Relaxed crystal structures

Nb3AsTe3 (P63/m), relaxed in r2SCAN+rVV10:
{"group": "P6_3/m", "cell": {"a": 10.439, "c": 3.563}, "sites": [["Nb", "6h", 0.5041, 0.1248, 0.25], ["As", "2c", "1/3", "2/3", 0.25], ["Te", "6h", 0.3286, 0.2766, 0.25]]}

NbAs2 (C2/m), relaxed in r2SCAN+rVV10:
{"group": "C2/m", "cell": {"a": 9.356, "b": 3.402, "c": 7.816, "beta": 119.47}, "sites": [["Nb", "4i", 0.1574, 0, 0.1965], ["As", "4i", 0.4053, 0, 0.106], ["As", "4i", 0.1404, 0, 0.5285]]}

Nb2MoAsTe3 (P21/m), relaxed in r2SCAN+rVV10:
{"group": "P2_1/m", "cell": {"a": 10.18, "b": 3.59, "c": 10.38, "beta": 120.27}, "sites": [["Mo", "2e", 0.1258, 0.25, 0.5057], ["Nb", "2e", 0.3791, 0.25, 0.8763], ["Nb", "2e", 0.4943, 0.25, 0.6211], ["As", "2e", 0.6681, 0.25, 0.3323], ["Te", "2e", 0.2729, 0.25, 0.3247], ["Te", "2e", 0.0452, 0.25, 0.7122], ["Te", "2e", 0.6797, 0.25, 0.9524]]}

Nb3AsSe3 (P63/m), relaxed in r2SCAN+rVV10:
{"group": "P6_3/m", "cell": {"a": 9.915, "c": 3.532}, "sites": [["Nb", "6h", 0.4922, 0.1176, 0.25], ["As", "2c", "1/3", "2/3", 0.25], ["Se", "6h", 0.3376, 0.2837, 0.25]]}

Nb2CAs (P63/mmc), relaxed in r2SCAN+rVV10:
{"group": "P6_3/mmc", "cell": {"a": 3.336, "c": 11.857}, "sites": [["Nb", "4f", "1/3", "2/3", 0.0946], ["As", "2d", "1/3", "2/3", 0.75], ["C", "2a", 0, 0, 0]]}

Nb3AsI6 (P-6), relaxed in r2SCAN+rVV10:
{"group": "P-6", "cell": {"a": 9.868, "c": 4.07}, "sites": [["Nb", "3j", 0.1838, 0.0502, 0], ["As", "1b", 0, 0, 0.5], ["I", "3k", 0.4181, 0.1115, 0.5], ["I", "3j", 0.6299, 0.8985, 0]]}

Nb5As2I8 (C2/m), relaxed in r2SCAN+rVV10:
{"group": "C2/m", "cell": {"a": 19.278, "b": 4.131, "c": 12.557, "beta": 108.88}, "sites": [["Nb", "2a", 0, 0, 0], ["Nb", "4i", 0.1286, 0, 0.1917], ["Nb", "4i", 0.997, 0, 0.2256], ["As", "4i", 0.5443, 0, 0.1473], ["I", "4i", 0.1419, 0, 0.9645], ["I", "4i", 0.1259, 0, 0.4155], ["I", "4i", 0.7432, 0, 0.2563], ["I", "4i", 0.4352, 0, 0.3346]]}

Nb3AsTeI5 (Pm), relaxed in r2SCAN+rVV10:
{"group": "Pm", "cell": {"a": 9.812, "b": 4.062, "c": 9.854, "beta": 120.13}, "sites": [["Nb", "1a", 0.0515, 0, 0.188], ["Nb", "1a", 0.1271, 0, 0.9261], ["Nb", "1a", 0.8218, 0, 0.8606], ["As", "1b", 0.0076, 0.5, 0.0045], ["I", "1b", 0.1112, 0.5, 0.4212], ["I", "1b", 0.3111, 0.5, 0.8846], ["I", "1b", 0.585, 0.5, 0.6887], ["Te", "1a", 0.8968, 0, 0.6268], ["I", "1a", 0.7314, 0, 0.0995], ["I", "1a", 0.3687, 0, 0.2649]]}

Nb3AsTeI5 (Pm), relaxed in LDA:
{"group": "Pm", "cell": {"a": 9.727, "b": 3.778, "c": 9.74, "beta": 119.54}, "sites": [["Nb", "1a", 0.053, 0, 0.195], ["Nb", "1a", 0.1438, 0, 0.9403], ["Nb", "1a", 0.8086, 0, 0.8508], ["As", "1b", 0.0035, 0.5, 0.0006], ["I", "1b", 0.1096, 0.5, 0.4312], ["I", "1b", 0.3253, 0.5, 0.8863], ["I", "1b", 0.5728, 0.5, 0.6759], ["Te", "1a", 0.9106, 0, 0.6372], ["I", "1a", 0.7327, 0, 0.0983], ["I", "1a", 0.3675, 0, 0.2699]]}

ZrNb2AsTe3 (P21/m), relaxed in r2SCAN+rVV10:
{"group": "P2_1/m", "cell": {"a": 10.869, "b": 3.695, "c": 10.421, "beta": 120.85}, "sites": [["Zr", "2e", 0.1433, 0.25, 0.4992], ["Nb", "2e", 0.3796, 0.25, 0.8706], ["Nb", "2e", 0.4987, 0.25, 0.6237], ["As", "2e", 0.6565, 0.25, 0.3329], ["Te", "2e", 0.2876, 0.25, 0.3247], ["Te", "2e", 0.0625, 0.25, 0.7204], ["Te", "2e", 0.6634, 0.25, 0.9534]]}

Nb3AsCl6 (P-6), relaxed in r2SCAN+rVV10:
{"group": "P-6", "cell": {"a": 8.653, "c": 3.922}, "sites": [["Nb", "3j", 0.2074, 0.0531, 0], ["As", "1b", 0, 0, 0.5], ["Cl", "3k", 0.4222, 0.1039, 0.5], ["Cl", "3j", 0.6303, 0.9048, 0]]}

Nb3CAs2 (P63/mmc), relaxed in r2SCAN+rVV10:
{"group": "P6_3/mmc", "cell": {"a": 3.373, "c": 18.649}, "sites": [["Nb", "4f", "1/3", "2/3", 0.0592], ["Nb", "2c", "1/3", "2/3", 0.25], ["As", "4f", "1/3", "2/3", 0.6584], ["C", "2a", 0, 0, 0]]}
